Relaxed structures from a DFT study of an adatom of Mo on free-standing monolayer h-BN

They can include metastable forms and reference structures, such as a clean host or a free molecule. Learned potentials proposed many of the starting structures, and made any amorphous part.

A slab (B81MoN81, charge -1, net moment 7 μB), relaxed in r2SCAN+rVV10:
163
Lattice="22.4948 0 0 -11.2474 19.4811 0 0 0 16" pbc="T T F"
B 2.504 0.002 6.514
B 5.001 0 6.521
B 7.5 0 6.532
B 9.999 0 6.538
B 12.498 0 6.54
B 14.997 0 6.539
B 17.495 0 6.534
B 19.993 0 6.523
B 22.489 0.002 6.515
N 0 1.444 6.514
N 2.5 1.444 6.512
N 4.999 1.443 6.524
N 7.499 1.443 6.533
N 9.998 1.443 6.539
N 12.497 1.443 6.541
N 14.997 1.443 6.541
N 17.496 1.443 6.536
N 19.995 1.443 6.527
B -1.252 2.165 6.524
B 1.249 2.166 6.517
B 3.751 2.166 6.521
B 6.25 2.165 6.53
B 8.749 2.165 6.537
B 11.249 2.165 6.54
B 13.747 2.165 6.541
B 16.246 2.164 6.539
B 18.744 2.164 6.533
N -1.25 3.608 6.529
N 1.25 3.607 6.524
N 3.75 3.608 6.526
N 6.249 3.607 6.533
N 8.748 3.607 6.538
N 11.248 3.607 6.542
N 13.747 3.607 6.542
N 16.246 3.607 6.541
N 18.746 3.607 6.536
B -2.501 4.329 6.534
B -0.001 4.329 6.529
B 2.5 4.329 6.528
B 5 4.33 6.532
B 7.5 4.33 6.537
B 9.999 4.329 6.54
B 12.498 4.329 6.542
B 14.996 4.329 6.541
B 17.495 4.329 6.539
N -2.499 5.772 6.537
N 0 5.772 6.533
N 2.5 5.772 6.533
N 4.999 5.772 6.535
N 7.499 5.772 6.538
N 9.998 5.772 6.541
N 12.497 5.772 6.543
N 14.997 5.772 6.542
N 17.496 5.772 6.54
B -3.75 6.493 6.539
B -1.25 6.493 6.536
B 1.25 6.494 6.535
B 3.75 6.494 6.535
B 6.25 6.494 6.537
B 8.749 6.494 6.54
B 11.248 6.494 6.541
B 13.747 6.493 6.542
B 16.246 6.493 6.541
N -3.749 7.936 6.54
N -1.25 7.936 6.538
N 1.25 7.936 6.537
N 3.749 7.936 6.537
N 6.249 7.937 6.539
N 8.748 7.936 6.54
N 11.248 7.936 6.541
N 13.747 7.936 6.541
N 16.246 7.936 6.541
B -4.999 8.657 6.54
B -2.5 8.658 6.539
B 0 8.658 6.538
B 2.5 8.658 6.538
B 5 8.659 6.538
B 7.499 8.658 6.539
B 9.998 8.658 6.54
B 12.497 8.658 6.54
B 14.996 8.657 6.54
N -4.999 10.101 6.539
N -2.499 10.101 6.539
N 0 10.101 6.539
N 2.5 10.101 6.539
N 4.999 10.101 6.539
N 7.499 10.101 6.539
N 9.998 10.101 6.539
N 12.497 10.101 6.539
N 14.997 10.101 6.539
B -6.249 10.822 6.538
B -3.749 10.822 6.539
B -1.25 10.823 6.539
B 1.25 10.823 6.539
B 3.75 10.823 6.539
B 6.249 10.823 6.538
B 8.748 10.822 6.537
B 11.247 10.822 6.537
B 13.746 10.822 6.537
N -6.248 12.265 6.535
N -3.749 12.265 6.537
N -1.25 12.266 6.539
N 1.25 12.266 6.539
N 3.749 12.266 6.539
N 6.249 12.266 6.538
N 8.748 12.265 6.536
N 11.248 12.265 6.534
N 13.747 12.265 6.533
B -7.499 12.986 6.532
B -4.999 12.986 6.535
B -2.499 12.987 6.538
B 0.001 12.987 6.539
B 2.5 12.988 6.539
B 5 12.987 6.538
B 7.499 12.987 6.535
B 9.997 12.986 6.532
B 12.497 12.986 6.531
N -7.498 14.43 6.527
N -4.999 14.43 6.532
N -2.499 14.43 6.537
N 0 14.43 6.539
N 2.5 14.43 6.539
N 4.999 14.43 6.537
N 7.499 14.43 6.533
N 9.998 14.43 6.527
N 12.497 14.43 6.525
B -8.748 15.149 6.522
B 11.247 15.149 6.522
B -6.248 15.151 6.528
B -3.749 15.151 6.534
B -1.249 15.152 6.538
B 1.251 15.152 6.539
B 3.75 15.152 6.538
B 6.249 15.152 6.534
B 8.748 15.151 6.528
N -8.747 16.594 6.513
N -6.248 16.595 6.523
N -3.749 16.595 6.532
N -1.249 16.595 6.537
N 1.25 16.595 6.54
N 3.749 16.595 6.538
N 6.249 16.595 6.534
N 8.748 16.595 6.525
N 11.247 16.594 6.513
B -7.497 17.315 6.516
B -4.998 17.316 6.527
B -2.498 17.316 6.535
B 0.001 17.317 6.539
B 2.5 17.317 6.539
B 4.999 17.316 6.536
B 7.497 17.316 6.529
B 9.996 17.315 6.517
B 12.497 17.31 6.514
N -9.998 18.759 6.514
N -7.497 18.759 6.511
N -4.998 18.759 6.526
N -2.499 18.759 6.535
N 0 18.759 6.539
N 2.5 18.759 6.54
N 4.999 18.759 6.537
N 7.498 18.759 6.529
N 9.997 18.759 6.514
Mo -9.944 18.783 9.489

A slab (B81MoN81, charge -1, net moment 5 μB), relaxed in HSE06:
163
Lattice="22.4557 0 0 -11.2278 19.4472 0 0 0 16" pbc="T T F"
B 2.494 0 5.928
B 4.985 -0.001 5.916
B 7.481 -0.001 5.937
N 2.494 1.441 5.909
N 4.989 1.44 5.91
N 7.485 1.44 5.938
B 3.739 2.157 5.922
B 6.233 2.158 5.932
N 3.742 3.601 5.929
N 6.237 3.601 5.94
B 4.987 4.319 5.943
N -8.733 16.566 5.941
N -6.238 16.566 5.93
N -3.743 16.566 5.938
B -7.488 17.29 5.93
B -4.994 17.288 5.932
B -2.498 17.287 5.948
N -9.982 18.726 5.927
N -7.486 18.726 5.899
N -4.991 18.727 5.92
N -2.495 18.726 5.947
B 0.003 -0.001 5.974
B 9.978 -0.001 5.973
B 12.474 -0.001 6.02
B 19.964 -0.001 6.035
N -0.001 1.44 5.97
N 9.98 1.44 5.983
N 12.475 1.44 6.035
N 19.961 1.44 6.039
B -1.244 2.158 6.015
B 1.249 2.157 5.954
B 8.729 2.159 5.968
B 11.226 2.159 6.019
N -1.247 3.601 6.021
N 1.247 3.601 5.961
N 8.732 3.601 5.98
N 11.227 3.601 6.033
B 0.002 4.318 5.999
B 2.494 4.318 5.954
B 7.482 4.319 5.968
B 9.978 4.32 6.015
N 0 5.762 6.003
N 2.495 5.762 5.963
N 4.989 5.762 5.955
N 7.484 5.762 5.981
N 9.979 5.762 6.028
B -1.246 6.48 6.029
B 1.248 6.48 5.985
B 3.741 6.48 5.964
B 6.235 6.481 5.975
B 8.731 6.481 6.012
N -1.247 7.923 6.022
N 1.247 7.923 5.987
N 3.742 7.923 5.972
N 6.237 7.923 5.987
N 8.732 7.923 6.022
B -2.494 8.643 6.036
B 0 8.642 6.002
B 2.495 8.642 5.981
B 4.989 8.642 5.984
B 7.484 8.643 6.01
B 9.979 8.644 6.045
N -4.99 10.084 6.045
N -2.495 10.084 6.018
N 0 10.084 5.993
N 2.495 10.084 5.983
N 4.99 10.084 5.993
N 7.484 10.084 6.018
N 9.98 10.084 6.045
B -6.238 10.806 6.042
B -3.743 10.805 6.02
B -1.248 10.804 5.998
B 1.247 10.803 5.986
B 3.742 10.804 5.99
B 6.237 10.804 6.01
B 8.732 10.805 6.034
N -6.238 12.245 6.012
N -3.743 12.245 5.994
N -1.248 12.244 5.981
N 1.247 12.244 5.982
N 3.742 12.244 5.996
N 6.237 12.244 6.017
N 8.732 12.245 6.034
N 11.227 12.245 6.037
N 13.723 12.245 6.028
B -7.486 12.968 6.007
B -4.991 12.967 5.99
B -2.496 12.966 5.978
B -0.001 12.965 5.978
B 2.495 12.965 5.991
B 4.99 12.965 6.012
B 7.485 12.966 6.03
B 9.981 12.967 6.034
B 12.475 12.969 6.024
N -7.486 14.405 5.974
N -4.99 14.405 5.962
N -2.495 14.405 5.959
N 0 14.405 5.971
N 2.495 14.405 5.996
N 4.99 14.405 6.021
N 7.485 14.405 6.033
N 9.98 14.405 6.024
N 12.475 14.406 5.998
B -8.733 15.13 5.975
B -6.24 15.129 5.957
B -3.745 15.127 5.953
B -1.249 15.126 5.962
B 1.247 15.126 5.986
B 3.743 15.126 6.016
B 6.238 15.126 6.035
B 8.734 15.127 6.031
B 11.229 15.129 6.006
N -1.248 16.566 5.958
N 1.247 16.566 5.992
N 3.742 16.566 6.027
N 6.237 16.566 6.044
N 8.732 16.566 6.029
N 11.227 16.566 5.985
B -9.98 17.29 5.958
B -0.001 17.286 5.98
B 2.495 17.286 6.019
B 4.991 17.286 6.046
B 7.487 17.287 6.044
B 9.983 17.288 6.01
N 0 18.726 5.988
N 2.495 18.726 6.033
N 9.98 18.727 6.001
B 14.971 -0.001 6.057
B 17.468 -0.001 6.065
N 14.97 1.44 6.071
N 17.466 1.44 6.075
B 13.722 2.16 6.063
B 16.22 2.159 6.082
B 18.716 2.159 6.066
N 13.722 3.601 6.076
N 16.218 3.601 6.089
N 18.713 3.601 6.071
B -2.492 4.319 6.052
B 12.474 4.321 6.064
B 14.971 4.321 6.09
B 17.468 4.32 6.086
N -2.495 5.762 6.053
N 12.475 5.762 6.073
N 14.97 5.762 6.094
N 17.466 5.762 6.086
B -3.741 6.481 6.07
B 11.226 6.482 6.057
B 13.723 6.482 6.088
B 16.219 6.482 6.092
N -3.742 7.923 6.061
N 11.227 7.923 6.061
N 13.723 7.923 6.085
N 16.218 7.923 6.084
B -4.99 8.644 6.066
B 12.475 8.644 6.073
B 14.97 8.644 6.08
N 12.475 10.084 6.062
N 14.97 10.084 6.062
B 11.227 10.806 6.051
B 13.723 10.807 6.053
N 4.99 18.726 6.059
N 7.485 18.726 6.051
Mo -8.866 19.401 10.101

A slab (B81MoN81, charge -1, net moment 5 μB), relaxed in HSE06:
163
Lattice="22.4557 0 0 -11.2278 19.4472 0 0 0 16" pbc="T T F"
B 2.487 -0.002 5.939
B 17.466 -0.002 5.942
B 19.961 -0.002 5.924
B 22.451 -0.002 5.924
N -0.003 1.44 5.922
N 2.491 1.44 5.941
N 17.463 1.44 5.943
N 19.957 1.44 5.927
B 1.241 2.157 5.944
B 18.714 2.158 5.944
B 21.206 2.157 5.939
N -1.251 3.601 5.948
N 8.729 12.245 5.948
N 11.224 12.245 5.947
B 7.483 12.968 5.95
B 9.977 12.969 5.945
B 12.471 12.969 5.949
N 7.482 14.405 5.941
N 9.977 14.406 5.932
N 12.472 14.405 5.938
B 6.236 15.127 5.947
B 8.731 15.129 5.935
B 11.224 15.13 5.933
B 13.718 15.129 5.946
N -8.736 16.566 5.935
N 6.234 16.566 5.94
N 8.729 16.566 5.919
N 11.225 16.566 5.912
B -7.492 17.287 5.949
B 4.99 17.286 5.949
B 7.485 17.287 5.933
B 9.978 17.289 5.92
B 12.469 17.289 5.928
N -9.984 18.727 5.912
N -7.489 18.726 5.944
N 4.987 18.726 5.946
N 7.482 18.727 5.925
N 9.977 18.727 5.895
B 4.983 -0.002 5.958
B 7.48 -0.001 5.967
B 9.976 -0.001 5.968
B 12.473 -0.001 5.964
B 14.97 -0.001 5.955
N 4.986 1.44 5.958
N 7.482 1.44 5.966
N 9.977 1.44 5.967
N 12.472 1.44 5.963
N 14.967 1.44 5.955
B 3.735 2.158 5.957
B 6.231 2.159 5.965
B 8.728 2.159 5.968
B 11.225 2.16 5.966
B 13.722 2.159 5.962
B 16.218 2.159 5.954
N 1.244 3.601 5.952
N 3.739 3.601 5.96
N 6.234 3.601 5.966
N 8.729 3.601 5.967
N 11.225 3.601 5.965
N 13.72 3.601 5.962
N 16.215 3.601 5.957
N 18.71 3.601 5.951
B -0.004 4.318 5.958
B 2.489 4.319 5.962
B 4.984 4.32 5.966
B 7.48 4.32 5.968
B 9.976 4.321 5.967
B 12.473 4.321 5.965
B 14.969 4.32 5.962
B 17.465 4.319 5.959
B 19.959 4.318 5.957
N -2.498 5.762 5.963
N -0.003 5.762 5.964
N 2.491 5.762 5.966
N 4.986 5.762 5.967
N 7.481 5.762 5.967
N 9.977 5.762 5.965
N 12.472 5.762 5.964
N 14.967 5.762 5.963
N 17.463 5.762 5.963
B -1.251 6.48 5.968
B 1.243 6.48 5.969
B 3.738 6.481 5.969
B 6.233 6.482 5.968
B 8.729 6.482 5.966
B 11.225 6.482 5.965
B 13.721 6.482 5.965
B 16.216 6.481 5.965
B 18.711 6.481 5.967
N -3.746 7.923 5.969
N -1.251 7.923 5.971
N 1.244 7.923 5.971
N 3.739 7.923 5.969
N 6.234 7.923 5.966
N 8.729 7.923 5.963
N 11.224 7.923 5.961
N 13.72 7.923 5.963
N 16.215 7.923 5.966
B -2.498 8.642 5.972
B -0.004 8.642 5.973
B 2.491 8.642 5.971
B 4.986 8.643 5.968
B 7.481 8.644 5.964
B 9.977 8.645 5.961
B 12.472 8.644 5.962
B 14.968 8.644 5.965
B 17.463 8.643 5.969
N -4.993 10.084 5.969
N -2.498 10.084 5.972
N -0.003 10.084 5.973
N 2.491 10.084 5.97
N 4.986 10.084 5.964
N 7.482 10.084 5.959
N 9.977 10.084 5.956
N 12.472 10.084 5.957
N 14.967 10.084 5.963
B -3.746 10.804 5.972
B -1.251 10.804 5.974
B 1.244 10.804 5.972
B 3.739 10.804 5.967
B 6.234 10.805 5.961
B 8.729 10.806 5.955
B 11.224 10.807 5.955
B 13.719 10.806 5.959
B 16.215 10.805 5.966
N -6.241 12.244 5.963
N -3.746 12.244 5.97
N -1.251 12.244 5.972
N 1.244 12.244 5.97
N 3.739 12.244 5.963
N 6.234 12.245 5.955
N 13.72 12.245 5.954
B -4.994 12.966 5.967
B -2.499 12.965 5.972
B -0.003 12.965 5.972
B 2.492 12.965 5.967
B 4.988 12.966 5.958
B 14.966 12.967 5.959
N -7.488 14.405 5.953
N -4.993 14.405 5.965
N -2.498 14.405 5.97
N -0.003 14.405 5.969
N 2.491 14.405 5.963
N 4.986 14.405 5.953
B -6.243 15.127 5.96
B -3.747 15.126 5.969
B -1.251 15.125 5.971
B 1.245 15.125 5.967
B 3.741 15.126 5.958
N -6.241 16.566 5.956
N -3.746 16.566 5.966
N -1.251 16.565 5.969
N 1.244 16.565 5.964
N 3.739 16.566 5.955
B -4.996 17.286 5.963
B -2.5 17.286 5.969
B -0.003 17.286 5.968
B 2.493 17.286 5.961
N -4.994 18.726 5.962
N -2.499 18.726 5.968
N -0.003 18.726 5.966
N 2.492 18.726 5.959
Mo 10.745 18.665 10.105

A slab (B81MoN81, charge -2, net moment 4 μB), relaxed in r2SCAN+rVV10:
163
Lattice="22.4948 0 0 -11.2474 19.4811 0 0 0 16" pbc="T T F"
B -1.257 10.827 6.448
B 1.242 10.827 6.448
N -1.257 12.271 6.44
N 1.242 12.271 6.44
B -2.507 12.992 6.448
B -0.008 12.992 6.439
B 2.492 12.992 6.448
N -0.008 14.435 6.44
B -1.258 15.156 6.449
B 1.242 15.156 6.448
B 7.488 0.003 6.52
B 9.989 0.004 6.486
B 12.49 0.004 6.485
B 14.992 0.003 6.519
N 7.49 1.447 6.529
N 9.99 1.447 6.495
N 12.49 1.447 6.495
N 14.989 1.447 6.529
B 8.737 2.167 6.512
B 11.24 2.168 6.496
B 13.742 2.167 6.512
N 8.74 3.612 6.513
N 11.24 3.612 6.501
N 13.74 3.612 6.513
B 7.487 4.332 6.526
B 9.989 4.333 6.505
B 12.491 4.333 6.505
B 14.993 4.332 6.526
N -2.507 5.779 6.538
N -0.008 5.781 6.542
N 2.491 5.779 6.538
N 4.99 5.777 6.528
N 7.49 5.776 6.513
N 9.99 5.777 6.503
N 12.49 5.777 6.503
N 14.99 5.776 6.513
N 17.489 5.777 6.528
B -1.256 6.497 6.521
B 1.241 6.497 6.521
B 3.739 6.496 6.518
B 6.238 6.497 6.511
B 8.739 6.498 6.504
B 11.24 6.498 6.502
B 13.741 6.498 6.505
B 16.241 6.497 6.512
B 18.741 6.496 6.519
N -3.757 7.942 6.489
N -1.257 7.944 6.484
N 1.242 7.944 6.484
N 3.741 7.942 6.488
N 6.24 7.941 6.494
N 8.74 7.942 6.499
N 11.24 7.942 6.502
N 13.739 7.942 6.5
N 16.239 7.941 6.494
B -2.506 8.662 6.476
B -0.008 8.662 6.473
B 2.491 8.662 6.476
B 4.99 8.663 6.484
B 7.489 8.663 6.495
B 9.99 8.665 6.503
B 12.49 8.665 6.504
B 14.99 8.663 6.495
B 17.489 8.662 6.485
N -5.006 10.106 6.473
N -2.507 10.107 6.457
N -0.008 10.107 6.451
N 2.491 10.107 6.457
N 4.991 10.106 6.472
N 7.49 10.106 6.493
N 9.99 10.107 6.511
N 12.489 10.107 6.512
N 14.989 10.106 6.494
B -3.757 10.828 6.461
B 3.741 10.828 6.461
B 6.24 10.829 6.483
B 8.74 10.831 6.509
B 11.24 10.832 6.524
B 13.739 10.831 6.51
B 16.239 10.829 6.484
N -6.255 12.27 6.488
N -3.756 12.27 6.457
N 3.741 12.27 6.456
N 6.24 12.27 6.487
N 8.74 12.271 6.526
N 13.739 12.271 6.527
B -5.007 12.993 6.476
B 4.991 12.993 6.475
B 7.491 12.995 6.516
B 14.989 12.995 6.518
N -7.504 14.434 6.538
N -5.005 14.434 6.485
N -2.506 14.434 6.451
N 2.491 14.434 6.451
N 4.989 14.434 6.483
N 7.488 14.434 6.536
B -6.257 15.158 6.522
B -3.757 15.157 6.473
B 3.742 15.157 6.472
B 6.241 15.158 6.52
N -6.252 16.597 6.544
N -3.755 16.598 6.485
N -1.257 16.599 6.458
N 1.241 16.599 6.457
N 3.739 16.598 6.484
N 6.237 16.597 6.541
B -5.008 17.321 6.523
B -2.508 17.321 6.477
B -0.008 17.321 6.462
B 2.492 17.321 6.476
B 4.993 17.321 6.521
N -5.005 18.763 6.54
N -2.507 18.763 6.49
N -0.008 18.764 6.474
N 2.491 18.763 6.489
N 4.989 18.763 6.538
B 4.985 0.002 6.594
B 17.494 0.002 6.593
N 4.991 1.447 6.607
N 17.488 1.447 6.607
B 6.234 2.166 6.563
B 16.245 2.166 6.563
N -1.257 3.618 6.631
N 1.242 3.618 6.63
N 3.74 3.612 6.606
N 6.24 3.612 6.553
N 16.239 3.612 6.553
N 18.739 3.612 6.607
B -2.502 4.33 6.593
B -0.008 4.332 6.604
B 2.486 4.33 6.592
B 4.985 4.33 6.563
B 17.494 4.33 6.563
N 11.24 12.272 6.55
B 9.99 12.999 6.56
B 12.489 12.999 6.561
N 9.989 14.436 6.604
N 12.49 14.436 6.606
B -8.756 15.163 6.593
B 8.74 15.163 6.591
N -8.751 16.597 6.632
N 8.735 16.597 6.63
B -7.508 17.322 6.606
B 7.492 17.322 6.604
N -7.501 18.761 6.632
N 7.486 18.761 6.631
N 2.493 1.448 6.75
B -1.242 2.165 6.749
B 1.227 2.165 6.748
B 3.729 2.162 6.659
B 18.75 2.162 6.66
B 11.24 15.17 6.658
B -10.001 17.336 6.749
B 9.986 17.336 6.749
B -8.766 19.474 6.749
B 8.751 19.474 6.749
N 19.986 1.448 6.752
N 11.24 16.598 6.751
N -0.008 1.469 6.86
N -9.987 18.753 6.86
N 9.971 18.753 6.861
B 22.486 0.005 7.25
Mo 0.071 0 9.561

A slab (B81MoN81, charge -2, net moment 4 μB), relaxed in r2SCAN+rVV10:
163
Lattice="22.4948 0 0 -11.2474 19.4811 0 0 0 16" pbc="T T F"
B 4.998 0 6.625
B 7.498 0 6.592
B 9.998 0 6.585
B 12.498 0 6.6
B 14.997 -0.001 6.639
N 5.001 1.442 6.642
N 7.499 1.443 6.603
N 9.998 1.443 6.593
N 12.496 1.442 6.608
B 6.247 2.163 6.627
B 8.748 2.164 6.601
B 11.248 2.164 6.603
B 13.749 2.163 6.632
N 6.249 3.607 6.636
N 8.748 3.607 6.608
N 11.248 3.607 6.608
N 13.747 3.607 6.636
B 7.496 4.328 6.622
B 9.998 4.328 6.609
B 12.5 4.328 6.621
N 7.498 5.772 6.623
N 9.998 5.772 6.611
N 12.498 5.772 6.619
N 14.998 5.772 6.649
B 6.246 6.492 6.635
B 8.747 6.493 6.615
B 11.249 6.493 6.613
B 13.751 6.492 6.628
N -3.748 7.939 6.633
N -1.249 7.942 6.642
N 1.25 7.94 6.644
N 3.749 7.937 6.637
N 6.249 7.937 6.623
N 8.748 7.937 6.613
N 11.248 7.937 6.61
N 13.748 7.937 6.615
N 16.248 7.937 6.625
B -4.996 8.657 6.617
B -2.498 8.658 6.622
B 0 8.658 6.627
B 2.497 8.657 6.629
B 4.997 8.657 6.623
B 7.497 8.658 6.615
B 9.998 8.659 6.61
B 12.499 8.658 6.609
B 15 8.657 6.612
N -4.998 10.102 6.593
N -2.499 10.104 6.592
N 0 10.104 6.597
N 2.5 10.103 6.604
N 4.999 10.102 6.609
N 7.498 10.102 6.611
N 9.998 10.102 6.61
N 12.498 10.102 6.604
N 14.998 10.102 6.598
B -6.247 10.823 6.59
B -3.748 10.823 6.585
B -1.249 10.823 6.586
B 1.249 10.823 6.593
B 3.748 10.823 6.602
B 6.248 10.824 6.61
B 8.748 10.825 6.613
B 11.248 10.825 6.609
B 13.748 10.824 6.599
N -6.248 12.266 6.581
N -3.748 12.267 6.571
N -1.249 12.267 6.571
N 1.25 12.267 6.58
N 3.749 12.266 6.594
N 6.249 12.266 6.61
N 8.748 12.267 6.62
N 11.248 12.267 6.615
N 13.748 12.267 6.598
B -7.497 12.989 6.59
B -4.998 12.988 6.574
B -2.499 12.988 6.568
B 0 12.988 6.572
B 2.499 12.988 6.585
B 4.999 12.988 6.604
B 7.499 12.991 6.622
B 9.998 12.992 6.628
B 12.498 12.991 6.612
N -7.497 14.431 6.592
N -4.998 14.431 6.571
N -2.499 14.431 6.563
N 0 14.431 6.568
N 2.499 14.43 6.584
N 4.998 14.43 6.609
N 7.498 14.431 6.637
N 12.498 14.432 6.624
B -8.748 15.156 6.616
B -6.248 15.153 6.584
B -3.749 15.152 6.567
B -1.25 15.152 6.565
B 1.25 15.152 6.577
B 3.749 15.153 6.6
B 6.248 15.154 6.633
N -8.746 16.595 6.631
N -6.246 16.594 6.591
N -3.748 16.595 6.57
N -1.25 16.595 6.567
N 1.249 16.594 6.58
N 3.747 16.594 6.608
B -7.498 17.319 6.62
B -4.999 17.317 6.585
B -2.499 17.317 6.571
B 0 17.316 6.576
B 2.499 17.317 6.599
B 4.999 17.317 6.64
N -7.494 18.758 6.639
N -4.996 18.759 6.596
N -2.499 18.759 6.579
N -0.001 18.759 6.583
N 2.497 18.758 6.608
B 2.499 0.002 6.696
B 17.496 0 6.714
N 2.506 1.441 6.726
N 14.994 1.442 6.65
N 17.489 1.44 6.734
B 3.745 2.162 6.693
B 16.25 2.162 6.697
N 3.75 3.607 6.708
N 16.247 3.607 6.702
B 4.993 4.326 6.668
B 15.003 4.326 6.663
B 17.507 4.324 6.745
N -2.498 5.778 6.717
N 0.001 5.779 6.728
N 2.499 5.773 6.709
N 4.999 5.772 6.658
N 17.498 5.773 6.693
B -3.743 6.49 6.681
B -1.248 6.492 6.698
B 1.245 6.491 6.694
B 3.744 6.49 6.668
B 16.253 6.49 6.656
N 9.998 14.432 6.65
B 8.749 15.159 6.664
B 11.248 15.159 6.656
N 6.246 16.593 6.651
N 8.747 16.596 6.703
N 11.249 16.596 6.693
B -9.998 17.324 6.679
B 7.498 17.321 6.698
B 9.999 17.329 6.745
N -9.992 18.758 6.714
N 4.994 18.757 6.658
N 7.491 18.755 6.735
B 0.006 0.017 6.831
B 19.99 0.007 6.847
B 1.24 2.155 6.841
B 18.749 2.157 6.846
N 1.252 3.609 6.848
N 18.745 3.61 6.829
B -2.481 4.326 6.833
B -0.014 4.326 6.843
B 2.489 4.323 6.759
N 9.999 18.758 6.829
N 0.021 1.434 6.945
N 19.976 1.432 6.948
N -1.248 3.63 6.949
B -1.243 2.168 7.322
Mo 20.51 1.705 9.437

A slab (B81MoN81, charge -2, net moment 4 μB), relaxed in r2SCAN+rVV10:
163
Lattice="22.4948 0 0 -11.2474 19.4811 0 0 0 16" pbc="T T F"
N -3.748 12.265 6.54
N -1.249 12.265 6.54
B -4.998 12.986 6.547
B -2.499 12.986 6.537
B 0.001 12.986 6.547
N -4.997 14.428 6.546
N -2.499 14.429 6.534
N 0 14.428 6.546
B -3.749 15.15 6.541
B -1.249 15.15 6.541
N -3.748 16.593 6.546
N -1.25 16.593 6.546
B -2.499 17.315 6.55
N 4.999 1.44 6.617
N 7.499 1.441 6.581
N 9.999 1.441 6.581
N 12.499 1.44 6.617
B 6.246 2.161 6.6
B 8.749 2.162 6.583
B 11.251 2.161 6.6
N 3.749 3.605 6.647
N 6.248 3.605 6.603
N 8.749 3.605 6.589
N 11.249 3.605 6.604
N 13.749 3.605 6.647
B 4.996 4.325 6.62
B 7.498 4.326 6.596
B 10 4.326 6.596
B 12.502 4.325 6.62
N 2.499 5.771 6.632
N 4.999 5.77 6.61
N 7.499 5.77 6.597
N 9.999 5.77 6.597
N 12.499 5.77 6.611
N 14.998 5.771 6.633
B -3.748 6.492 6.639
B -1.25 6.492 6.638
B 1.248 6.491 6.627
B 3.747 6.491 6.612
B 6.248 6.491 6.601
B 8.749 6.492 6.597
B 11.25 6.491 6.602
B 13.75 6.491 6.613
B 16.249 6.491 6.628
N -3.749 7.938 6.598
N -1.249 7.938 6.598
N 1.25 7.937 6.597
N 3.749 7.935 6.597
N 6.249 7.935 6.599
N 8.749 7.935 6.601
N 11.248 7.935 6.6
N 13.748 7.935 6.598
N 16.247 7.937 6.598
B -4.998 8.657 6.586
B -2.499 8.657 6.585
B 0 8.657 6.585
B 2.499 8.657 6.589
B 4.999 8.657 6.597
B 7.499 8.658 6.604
B 9.999 8.658 6.605
B 12.499 8.657 6.598
B 14.998 8.657 6.59
N -4.998 10.101 6.563
N -2.499 10.101 6.558
N 0 10.101 6.563
N 2.5 10.1 6.576
N 4.999 10.1 6.597
N 7.499 10.1 6.615
N 9.998 10.1 6.616
N 12.498 10.1 6.597
N 14.998 10.1 6.577
B -6.248 10.822 6.565
B -3.748 10.822 6.553
B -1.249 10.822 6.553
B 1.25 10.822 6.565
B 3.75 10.822 6.587
B 6.249 10.824 6.615
B 8.749 10.825 6.63
B 11.248 10.824 6.615
B 13.748 10.822 6.588
N -6.247 12.264 6.558
N 1.25 12.264 6.557
N 3.749 12.264 6.591
N 6.249 12.265 6.633
N 11.248 12.265 6.634
N 13.748 12.264 6.592
B -7.498 12.987 6.577
B 2.5 12.987 6.576
B 5 12.989 6.622
B 12.497 12.989 6.623
N -7.496 14.428 6.583
N 2.498 14.428 6.582
N 4.997 14.428 6.643
N 12.5 14.428 6.644
B -8.748 15.152 6.623
B -6.249 15.151 6.568
B 1.251 15.151 6.567
B 3.75 15.152 6.622
N -8.744 16.591 6.641
N -6.246 16.592 6.576
N 1.249 16.592 6.576
N 3.746 16.591 6.641
B -7.5 17.314 6.615
B -4.999 17.314 6.565
B 0.002 17.314 6.565
B 2.502 17.314 6.615
N -7.497 18.756 6.629
N -4.998 18.757 6.576
N -2.499 18.757 6.559
N 0 18.757 6.576
N 2.499 18.756 6.629
B -6.251 19.478 6.607
B -3.75 19.479 6.572
B -1.248 19.479 6.572
B 1.254 19.478 6.607
N 2.5 1.44 6.699
N 14.998 1.44 6.699
B 3.743 2.16 6.654
B 13.754 2.16 6.655
N 1.249 3.607 6.711
N 16.248 3.607 6.712
B -2.499 4.328 6.728
B -0.004 4.326 6.707
B 2.494 4.324 6.664
B 15.003 4.324 6.665
B 17.501 4.326 6.708
N -2.499 5.776 6.662
N 0.001 5.774 6.652
N 17.497 5.774 6.653
N 8.749 12.265 6.66
B 7.499 12.993 6.671
B 9.998 12.993 6.671
N 7.498 14.429 6.719
N 9.999 14.429 6.719
B 6.25 15.156 6.703
B 11.248 15.156 6.703
N 6.244 16.59 6.743
N 11.253 16.59 6.744
B 5.002 17.315 6.708
B 12.495 17.315 6.708
N -9.993 18.755 6.73
N 4.996 18.754 6.73
B -8.754 19.476 6.687
B 3.756 19.476 6.686
N 0.003 1.441 6.849
N 17.495 1.441 6.849
B 1.24 2.156 6.757
B 16.258 2.156 6.757
N -1.249 3.615 6.752
N 18.746 3.614 6.752
B 8.749 15.163 6.774
B 18.755 2.165 6.87
B 21.237 2.165 6.87
N 8.749 16.59 6.872
B 7.495 17.329 6.866
B 10.002 17.329 6.866
B 6.261 19.466 6.854
B 11.236 19.466 6.854
N 19.996 1.464 6.978
N 7.48 18.745 6.976
N 10.017 18.745 6.974
B 8.748 19.472 7.353
Mo 20.018 0.87 9.466
